Relaxed surfaces of Pt2Ti3C2 (P63mc)

Miller indices refer to the conventional cell with roughly a = 3.0 Å, c = 22.6 Å. A slab's termination, or an adsorbate's site, needn't be the most stable one. Unless it was free, the lattice is the bulk crystal's, which may come from another functional.

A (0001) slab (4 C, 4 Pt and 6 Ti atoms), relaxed in r2SCAN with the first 7 atoms held:
14
Lattice="3.0077 0 0 -1.5039 2.6048 0 0 0 34.941" pbc="T T F"
Pt 1.504 0.868 6.156
Ti 0 0 8.163
C 0 1.737 9.284
Ti 1.504 0.868 10.586
C 0 0 11.882
Ti 0 1.737 13.011
Pt 1.504 0.868 15.06
Pt 0 1.737 17.387
Ti 0 0 19.454
C 1.504 0.868 20.576
Ti 0 1.737 21.872
C 0 0 23.173
Ti 1.504 0.868 24.292
Pt 0 1.737 26.299

A (0001) slab with F added as an adsorbate (16 C, 1 F, 16 Pt and 24 Ti atoms), relaxed in r2SCAN with the first 28 atoms held:
57
Lattice="6.0154 0 0 -3.0077 5.2095 0 0 0 34.941" pbc="T T F"
Pt 0 1.737 6.146
Pt 3.008 1.737 6.146
Pt -1.504 4.341 6.146
Pt 1.504 4.341 6.146
Ti 1.504 0.868 8.153
Ti 4.512 0.868 8.153
Ti 0 3.473 8.153
Ti 3.008 3.473 8.153
C 0 0 9.274
C 3.008 0 9.274
C -1.504 2.605 9.274
C 1.504 2.605 9.274
Ti 0 1.737 10.574
Ti 3.008 1.737 10.574
Ti -1.504 4.341 10.574
Ti 1.504 4.341 10.574
C 1.504 0.868 11.874
C 4.512 0.868 11.874
C 0 3.473 11.874
C 3.008 3.473 11.874
Ti 0 0 12.999
Ti 3.008 0 12.999
Ti -1.504 2.605 12.999
Ti 1.504 2.605 12.999
Pt 0 1.737 15.06
Pt 3.008 1.737 15.06
Pt -1.504 4.341 15.06
Pt 1.504 4.341 15.06
Pt 1.506 0.87 17.394
Pt 4.514 0.87 17.393
Pt 0.002 3.474 17.393
Pt 3.011 3.474 17.393
Ti 0.003 1.738 19.455
Ti 3.011 1.738 19.455
Ti -1.501 4.343 19.455
Ti 1.507 4.343 19.455
C 0.002 0.001 20.581
C 3.011 0.001 20.581
C -1.501 2.606 20.58
C 1.507 2.607 20.581
Ti 1.507 0.87 21.874
Ti 4.515 0.868 21.885
Ti 0.005 3.476 21.885
Ti 3.009 3.476 21.885
C 0.001 1.74 23.171
C 3.014 1.74 23.171
C -1.501 4.34 23.171
C 1.507 4.343 23.173
Ti 0.023 0.013 24.32
Ti 2.991 0.013 24.319
Ti -1.501 2.607 24.305
Ti 1.507 2.584 24.319
Pt 1.514 0.874 26.301
Pt 4.516 0.87 26.305
Pt 0.001 3.474 26.304
Pt 3.012 3.476 26.305
F 1.537 0.887 28.309

A (0001) slab with F added as an adsorbate (16 C, 1 F, 16 Pt and 24 Ti atoms), relaxed in r2SCAN with the first 28 atoms held:
57
Lattice="6.0154 0 0 -3.0077 5.2095 0 0 0 34.941" pbc="T T F"
Pt 1.504 0.868 6.156
Pt 4.512 0.868 6.156
Pt 0 3.473 6.156
Pt 3.008 3.473 6.156
Ti 0 0 8.163
Ti 3.008 0 8.163
Ti -1.504 2.605 8.163
Ti 1.504 2.605 8.163
C 0 1.737 9.284
C 3.008 1.737 9.284
C -1.504 4.341 9.284
C 1.504 4.341 9.284
Ti 1.504 0.868 10.586
Ti 4.512 0.868 10.586
Ti 0 3.473 10.586
Ti 3.008 3.473 10.586
C 0 0 11.882
C 3.008 0 11.882
C -1.504 2.605 11.882
C 1.504 2.605 11.882
Ti 0 1.737 13.011
Ti 3.008 1.737 13.011
Ti -1.504 4.341 13.011
Ti 1.504 4.341 13.011
Pt 1.504 0.868 15.06
Pt 4.512 0.868 15.06
Pt 0 3.473 15.06
Pt 3.008 3.473 15.06
Pt 0.003 1.738 17.394
Pt 3.011 1.739 17.393
Pt -1.502 4.343 17.393
Pt 1.507 4.343 17.393
Ti 0.004 0.002 19.463
Ti 3.011 0.002 19.462
Ti -1.501 2.607 19.463
Ti 1.508 2.607 19.463
C 1.508 0.87 20.587
C 4.515 0.87 20.587
C 0.004 3.476 20.587
C 3.012 3.475 20.585
Ti 0.004 1.739 21.882
Ti 3.012 1.736 21.893
Ti -1.498 4.345 21.893
Ti 1.506 4.345 21.893
C 3.012 0.003 23.18
C -1.502 2.609 23.178
C 1.51 2.609 23.178
C -3.003 5.209 23.178
Ti 1.488 0.882 24.326
Ti 4.535 0.882 24.327
Ti 0.004 3.453 24.326
Ti 3.012 3.475 24.312
Pt 0.01 1.742 26.308
Pt 3.013 1.739 26.312
Pt -1.502 4.342 26.312
Pt 1.509 4.345 26.312
F 0.029 1.753 28.316

A (0001) slab with F added as an adsorbate (16 C, 1 F, 16 Pt and 24 Ti atoms), relaxed in r2SCAN with the first 28 atoms held:
57
Lattice="6.0154 0 0 -3.0077 5.2095 0 0 0 34.941" pbc="T T F"
Pt 1.504 0.868 6.156
Pt 4.512 0.868 6.156
Pt 0 3.473 6.156
Pt 3.008 3.473 6.156
Ti 0 0 8.163
Ti 3.008 0 8.163
Ti -1.504 2.605 8.163
Ti 1.504 2.605 8.163
C 0 1.737 9.284
C 3.008 1.737 9.284
C -1.504 4.341 9.284
C 1.504 4.341 9.284
Ti 1.504 0.868 10.586
Ti 4.512 0.868 10.586
Ti 0 3.473 10.586
Ti 3.008 3.473 10.586
C 0 0 11.882
C 3.008 0 11.882
C -1.504 2.605 11.882
C 1.504 2.605 11.882
Ti 0 1.737 13.011
Ti 3.008 1.737 13.011
Ti -1.504 4.341 13.011
Ti 1.504 4.341 13.011
Pt 1.504 0.868 15.06
Pt 4.512 0.868 15.06
Pt 0 3.473 15.06
Pt 3.008 3.473 15.06
Pt 0 1.736 17.393
Pt 3.008 1.737 17.392
Pt -1.504 4.341 17.393
Pt 1.504 4.341 17.393
Ti 0 0 19.464
Ti -1.503 2.605 19.462
Ti 1.503 2.605 19.462
Ti 0 5.209 19.462
C 1.504 0.868 20.585
C 4.511 0.868 20.585
C 0 3.473 20.588
C 3.008 3.473 20.585
Ti 0 1.741 21.891
Ti 3.008 1.737 21.885
Ti -1.5 4.339 21.891
Ti 1.5 4.339 21.891
C 0 0 23.173
C -1.502 2.606 23.18
C 1.502 2.606 23.18
C 0 5.208 23.18
Ti 1.505 0.869 24.301
Ti 4.51 0.869 24.301
Ti 3.008 3.471 24.301
Ti 0 3.473 24.384
Pt 0 1.661 26.306
Pt 3.008 1.737 26.291
Pt -1.569 4.379 26.306
Pt 1.569 4.379 26.306
F 0 0 28.057
